Relaxed structures from a DFT study of SiH2I adsorbed on Si-terminated NbSi2(10-12)

They can include metastable forms and reference structures, such as a clean host or a free molecule. Learned potentials proposed many of the starting structures, and made any amorphous part.

A slab (H2INb27Si61), relaxed in rev-vdW-DF2 with the first 45 atoms held:
91
Lattice="14.3393 0 0 -4.658 10.7008 0 0 0 25" pbc="T T F"
Si 10.837 1.617 6
Si 6.56 2.243 6.037
Si -0.275 5.184 6
Si 9.787 5.81 6.037
Si 2.952 8.751 6
Si -1.325 9.377 6.037
Si 13.782 0.504 6.487
Si 2.67 4.071 6.487
Si 5.897 7.638 6.487
Nb 8.364 0.541 6.881
Si 4.105 1.081 6.863
Nb 11.592 4.108 6.881
Si 7.332 4.648 6.863
Nb 0.479 7.674 6.881
Si 10.559 8.215 6.863
Nb 0.284 2.986 7.313
Nb 3.511 6.553 7.313
Nb 6.738 10.12 7.313
Nb 1.702 0.082 7.744
Nb 4.929 3.648 7.744
Nb 8.156 7.215 7.744
Si 9.119 3.031 7.763
Si -1.993 6.598 7.763
Si 1.234 10.165 7.763
Si 12.238 1.901 8.138
Si 1.126 5.468 8.138
Si 4.353 9.035 8.138
Si 6.803 2.023 8.588
Si 2.526 2.649 8.626
Si 10.03 5.59 8.588
Si 5.753 6.216 8.626
Si -1.082 9.157 8.588
Si 8.981 9.783 8.626
Si 9.748 0.911 9.076
Si -1.364 4.478 9.076
Si 1.863 8.045 9.076
Nb 4.331 0.947 9.47
Si 0.071 1.487 9.451
Nb 7.558 4.514 9.47
Si 3.298 5.054 9.451
Nb 10.785 8.081 9.47
Si 6.525 8.621 9.451
Nb 10.589 3.393 9.901
Nb -0.523 6.96 9.901
Nb 2.704 10.526 9.901
Nb 12.003 0.495 10.307
Si 5.096 3.438 10.317
Nb 0.901 4.055 10.303
Si 8.31 6.992 10.321
Nb 4.12 7.625 10.307
Si -2.795 10.562 10.338
Si 8.22 2.303 10.71
Si 11.449 5.87 10.71
Si 0.331 9.44 10.719
Si 12.83 3.072 11.181
Si 1.716 6.638 11.18
Si 9.172 9.553 11.216
Si 4.951 10.204 11.175
Si 2.723 2.415 11.305
Si 5.951 5.998 11.254
Si 8.942 4.898 11.707
Si -2.181 8.462 11.716
Si 5.677 1.321 11.752
Nb 0.29 1.383 12.027
Nb 3.522 4.968 12.026
Nb 6.764 8.519 12.034
Si 10.468 1.898 12.213
Si -0.656 5.46 12.208
Si 2.598 9.015 12.188
Nb 6.604 3.772 12.398
Nb 9.81 7.337 12.407
Nb 3.343 0.18 12.484
Si 12.269 0.233 12.947
Nb 7.962 0.885 12.862
Si 1.133 3.785 12.941
Nb 11.195 4.456 12.867
Nb 0.083 8.005 12.866
Si 4.396 7.355 12.951
Si 4.247 2.767 13.232
Si 7.424 6.204 13.206
Si -3.77 9.768 13.198
Si 12.817 2.607 13.581
Si 8.925 3.29 13.591
Si 1.696 6.162 13.579
Si -2.19 6.855 13.602
Si 4.933 9.74 13.569
Si 1.095 10.353 13.593
H 2.882 0.098 14.462
Si 3.52 1.448 15.01
H 4.539 1.018 16.007
I 1.612 2.35 16.336

A slab (H2INb27Si61), relaxed in rev-vdW-DF2 with the first 45 atoms held:
91
Lattice="14.3393 0 0 -4.658 10.7008 0 0 0 25" pbc="T T F"
Si 10.837 1.617 6
Si 6.56 2.243 6.037
Si -0.275 5.184 6
Si 9.787 5.81 6.037
Si 2.952 8.751 6
Si -1.325 9.377 6.037
Si 13.782 0.504 6.487
Si 2.67 4.071 6.487
Si 5.897 7.638 6.487
Nb 8.364 0.541 6.881
Si 4.105 1.081 6.863
Nb 11.592 4.108 6.881
Si 7.332 4.648 6.863
Nb 0.479 7.674 6.881
Si 10.559 8.215 6.863
Nb 0.284 2.986 7.313
Nb 3.511 6.553 7.313
Nb 6.738 10.12 7.313
Nb 1.702 0.082 7.744
Nb 4.929 3.648 7.744
Nb 8.156 7.215 7.744
Si 9.119 3.031 7.763
Si -1.993 6.598 7.763
Si 1.234 10.165 7.763
Si 12.238 1.901 8.138
Si 1.126 5.468 8.138
Si 4.353 9.035 8.138
Si 6.803 2.023 8.588
Si 2.526 2.649 8.626
Si 10.03 5.59 8.588
Si 5.753 6.216 8.626
Si -1.082 9.157 8.588
Si 8.981 9.783 8.626
Si 9.748 0.911 9.076
Si -1.364 4.478 9.076
Si 1.863 8.045 9.076
Nb 4.331 0.947 9.47
Si 0.071 1.487 9.451
Nb 7.558 4.514 9.47
Si 3.298 5.054 9.451
Nb 10.785 8.081 9.47
Si 6.525 8.621 9.451
Nb 10.589 3.393 9.901
Nb -0.523 6.96 9.901
Nb 2.704 10.526 9.901
Nb 12.003 0.495 10.307
Si 5.098 3.438 10.316
Nb 0.9 4.053 10.309
Si 8.31 6.993 10.321
Nb 4.12 7.623 10.305
Si -2.796 10.56 10.338
Si 8.22 2.302 10.709
Si 11.448 5.87 10.71
Si 0.333 9.442 10.719
Si 12.83 3.073 11.186
Si 1.715 6.638 11.179
Si 9.172 9.554 11.216
Si 4.951 10.204 11.176
Si 2.728 2.414 11.294
Si 5.954 5.999 11.252
Si 8.941 4.899 11.708
Si -2.181 8.46 11.715
Si 5.677 1.322 11.763
Nb 0.293 1.381 12.034
Nb 3.525 4.974 12.021
Nb 6.763 8.518 12.033
Si 10.466 1.899 12.211
Si -0.656 5.462 12.21
Si 2.604 9.011 12.182
Nb 6.604 3.772 12.397
Nb 9.809 7.337 12.407
Nb 3.344 0.176 12.475
Si 12.262 0.226 12.945
Nb 7.965 0.886 12.862
Si 1.146 3.793 12.944
Nb 11.195 4.455 12.867
Si 4.393 7.356 12.948
Nb 0.082 8.003 12.866
Si 4.23 2.776 13.224
Si 7.421 6.202 13.208
Si -3.763 9.765 13.195
Si 12.782 2.581 13.582
Si 8.921 3.29 13.591
Si 1.702 6.168 13.58
Si -2.191 6.856 13.603
Si 4.929 9.737 13.573
Si 1.104 10.336 13.591
H 2.91 0.084 14.451
Si 3.322 1.532 14.963
H 2.063 2.012 15.603
I 4.922 1.046 16.791

A slab (H2INb27Si61), relaxed in rev-vdW-DF2 with the first 45 atoms held:
91
Lattice="14.3393 0 0 -4.658 10.7008 0 0 0 25" pbc="T T F"
Si 10.837 1.617 6
Si 6.56 2.243 6.037
Si -0.275 5.184 6
Si 9.787 5.81 6.037
Si 2.952 8.751 6
Si -1.325 9.377 6.037
Si 13.782 0.504 6.487
Si 2.67 4.071 6.487
Si 5.897 7.638 6.487
Nb 8.364 0.541 6.881
Si 4.105 1.081 6.863
Nb 11.592 4.108 6.881
Si 7.332 4.648 6.863
Nb 0.479 7.674 6.881
Si 10.559 8.215 6.863
Nb 0.284 2.986 7.313
Nb 3.511 6.553 7.313
Nb 6.738 10.12 7.313
Nb 1.702 0.082 7.744
Nb 4.929 3.648 7.744
Nb 8.156 7.215 7.744
Si 9.119 3.031 7.763
Si -1.993 6.598 7.763
Si 1.234 10.165 7.763
Si 12.238 1.901 8.138
Si 1.126 5.468 8.138
Si 4.353 9.035 8.138
Si 6.803 2.023 8.588
Si 2.526 2.649 8.626
Si 10.03 5.59 8.588
Si 5.753 6.216 8.626
Si -1.082 9.157 8.588
Si 8.981 9.783 8.626
Si 9.748 0.911 9.076
Si -1.364 4.478 9.076
Si 1.863 8.045 9.076
Nb 4.331 0.947 9.47
Si 0.071 1.487 9.451
Nb 7.558 4.514 9.47
Si 3.298 5.054 9.451
Nb 10.785 8.081 9.47
Si 6.525 8.621 9.451
Nb 10.589 3.393 9.901
Nb -0.523 6.96 9.901
Nb 2.704 10.526 9.901
Nb 11.995 0.501 10.31
Si 5.079 3.423 10.322
Nb 0.898 4.059 10.317
Si 8.301 6.981 10.316
Nb 4.117 7.623 10.307
Si -2.775 10.563 10.343
Si 8.214 2.308 10.708
Si 11.445 5.858 10.709
Si 0.327 9.449 10.738
Si 12.83 3.075 11.191
Si 1.723 6.635 11.165
Si 9.146 9.544 11.167
Si 4.953 10.198 11.171
Si 2.73 2.413 11.256
Si 5.951 5.996 11.258
Si 5.7 1.333 11.703
Si 8.93 4.891 11.714
Si -2.154 8.453 11.748
Nb 0.291 1.385 12.015
Nb 3.537 4.939 12.028
Nb 6.762 8.513 12.033
Si 10.45 1.886 12.203
Si -0.678 5.477 12.219
Si 2.583 9.021 12.192
Nb 6.578 3.771 12.409
Nb 9.777 7.351 12.403
Nb 3.337 0.21 12.502
Nb 7.965 0.877 12.855
Nb 11.183 4.42 12.851
Si 4.385 7.359 12.939
Nb 0.133 8.015 12.901
Si 12.281 0.186 12.953
Si 1.12 3.741 12.968
Si -3.843 9.814 13.139
Si 4.202 2.666 13.206
Si 7.435 6.206 13.206
Si 1.668 6.054 13.528
Si 12.726 2.515 13.58
Si 8.911 3.288 13.601
Si -2.323 6.798 13.621
Si 4.932 9.736 13.567
Si 1.087 10.459 13.58
H 0.288 8.364 14.847
Si -1.207 7.995 15.28
I -1.915 10.396 15.705
H -0.967 7.375 16.614

A slab (H2INb27Si61), relaxed in rev-vdW-DF2 with the first 45 atoms held:
91
Lattice="14.3393 0 0 -4.658 10.7008 0 0 0 25" pbc="T T F"
Si 10.837 1.617 6
Si 6.56 2.243 6.037
Si -0.275 5.184 6
Si 9.787 5.81 6.037
Si 2.952 8.751 6
Si -1.325 9.377 6.037
Si 13.782 0.504 6.487
Si 2.67 4.071 6.487
Si 5.897 7.638 6.487
Nb 8.364 0.541 6.881
Si 4.105 1.081 6.863
Nb 11.592 4.108 6.881
Si 7.332 4.648 6.863
Nb 0.479 7.674 6.881
Si 10.559 8.215 6.863
Nb 0.284 2.986 7.313
Nb 3.511 6.553 7.313
Nb 6.738 10.12 7.313
Nb 1.702 0.082 7.744
Nb 4.929 3.648 7.744
Nb 8.156 7.215 7.744
Si 9.119 3.031 7.763
Si -1.993 6.598 7.763
Si 1.234 10.165 7.763
Si 12.238 1.901 8.138
Si 1.126 5.468 8.138
Si 4.353 9.035 8.138
Si 6.803 2.023 8.588
Si 2.526 2.649 8.626
Si 10.03 5.59 8.588
Si 5.753 6.216 8.626
Si -1.082 9.157 8.588
Si 8.981 9.783 8.626
Si 9.748 0.911 9.076
Si -1.364 4.478 9.076
Si 1.863 8.045 9.076
Nb 4.331 0.947 9.47
Si 0.071 1.487 9.451
Nb 7.558 4.514 9.47
Si 3.298 5.054 9.451
Nb 10.785 8.081 9.47
Si 6.525 8.621 9.451
Nb 10.589 3.393 9.901
Nb -0.523 6.96 9.901
Nb 2.704 10.526 9.901
Nb 12.009 0.504 10.334
Si 5.07 3.415 10.318
Nb 0.891 4.056 10.31
Si 8.323 7.003 10.349
Nb 4.119 7.632 10.311
Si -2.802 10.565 10.328
Si 8.216 2.299 10.709
Si 0.336 9.439 10.706
Si 11.445 5.857 10.762
Si 12.85 3.08 11.171
Si 5.947 5.98 11.192
Si 1.723 6.625 11.173
Si 9.177 9.515 11.219
Si 4.951 10.208 11.196
Si 2.726 2.431 11.26
Si 8.954 4.875 11.643
Si 5.703 1.329 11.714
Si -2.154 8.471 11.664
Nb 0.305 1.376 12.032
Nb 3.538 4.945 12.035
Nb 6.746 8.514 12.04
Si 10.439 1.895 12.196
Si -0.668 5.466 12.175
Si 2.577 9.036 12.211
Nb 3.358 0.207 12.418
Nb 6.572 3.785 12.385
Nb 9.846 7.31 12.568
Nb 7.96 0.88 12.87
Nb 0.094 8.028 12.857
Si 12.354 0.07 12.997
Si 1.131 3.826 12.952
Nb 11.172 4.476 12.998
Si 4.358 7.346 12.955
Si 4.19 2.642 13.217
Si 7.344 6.243 13.201
Si -3.696 9.82 13.168
Si 12.669 2.393 13.504
Si 8.849 3.264 13.567
Si 1.753 6.203 13.58
Si -2.085 6.933 13.648
Si 4.858 9.692 13.589
Si 1.037 10.427 13.607
Si 9.28 5.698 14.537
H 9.733 7.358 14.491
I -2.109 5.147 15.763
H 9.055 5.722 16.014

A slab (H2INb27Si61), relaxed in rev-vdW-DF2 with the first 45 atoms held:
91
Lattice="14.3393 0 0 -4.658 10.7008 0 0 0 25" pbc="T T F"
Si 10.837 1.617 6
Si 6.56 2.243 6.037
Si -0.275 5.184 6
Si 9.787 5.81 6.037
Si 2.952 8.751 6
Si -1.325 9.377 6.037
Si 13.782 0.504 6.487
Si 2.67 4.071 6.487
Si 5.897 7.638 6.487
Nb 8.364 0.541 6.881
Si 4.105 1.081 6.863
Nb 11.592 4.108 6.881
Si 7.332 4.648 6.863
Nb 0.479 7.674 6.881
Si 10.559 8.215 6.863
Nb 0.284 2.986 7.313
Nb 3.511 6.553 7.313
Nb 6.738 10.12 7.313
Nb 1.702 0.082 7.744
Nb 4.929 3.648 7.744
Nb 8.156 7.215 7.744
Si 9.119 3.031 7.763
Si -1.993 6.598 7.763
Si 1.234 10.165 7.763
Si 12.238 1.901 8.138
Si 1.126 5.468 8.138
Si 4.353 9.035 8.138
Si 6.803 2.023 8.588
Si 2.526 2.649 8.626
Si 10.03 5.59 8.588
Si 5.753 6.216 8.626
Si -1.082 9.157 8.588
Si 8.981 9.783 8.626
Si 9.748 0.911 9.076
Si -1.364 4.478 9.076
Si 1.863 8.045 9.076
Nb 4.331 0.947 9.47
Si 0.071 1.487 9.451
Nb 7.558 4.514 9.47
Si 3.298 5.054 9.451
Nb 10.785 8.081 9.47
Si 6.525 8.621 9.451
Nb 10.589 3.393 9.901
Nb -0.523 6.96 9.901
Nb 2.704 10.526 9.901
Nb 12.009 0.502 10.327
Si 5.071 3.416 10.317
Nb 0.891 4.056 10.311
Si 8.324 7.004 10.349
Nb 4.12 7.632 10.311
Si -2.804 10.565 10.328
Si 8.217 2.298 10.708
Si 0.337 9.439 10.704
Si 11.445 5.856 10.763
Si 12.848 3.077 11.171
Si 5.946 5.979 11.192
Si 1.724 6.626 11.173
Si 9.173 9.519 11.233
Si 4.949 10.206 11.193
Si 2.725 2.431 11.261
Si 8.956 4.875 11.642
Si 5.706 1.328 11.712
Si -2.152 8.47 11.662
Nb 0.302 1.375 12.033
Nb 3.538 4.946 12.036
Nb 6.748 8.514 12.04
Si 10.449 1.895 12.206
Si -0.667 5.468 12.176
Si 2.578 9.037 12.212
Nb 3.361 0.207 12.416
Nb 6.574 3.784 12.384
Nb 9.846 7.31 12.568
Nb 7.962 0.88 12.869
Nb 0.095 8.03 12.855
Si 12.305 0.104 12.986
Si 1.131 3.829 12.951
Nb 11.175 4.478 13.001
Si 4.362 7.347 12.955
Si 4.194 2.643 13.214
Si 7.347 6.242 13.2
Si -3.678 9.819 13.165
Si 12.698 2.421 13.515
Si 8.853 3.264 13.568
Si 1.756 6.208 13.581
Si -2.083 6.935 13.649
Si 4.865 9.697 13.588
Si 1.038 10.43 13.606
Si 9.279 5.699 14.538
H 9.725 7.36 14.49
I -2.106 5.167 15.768
H 9.05 5.724 16.015
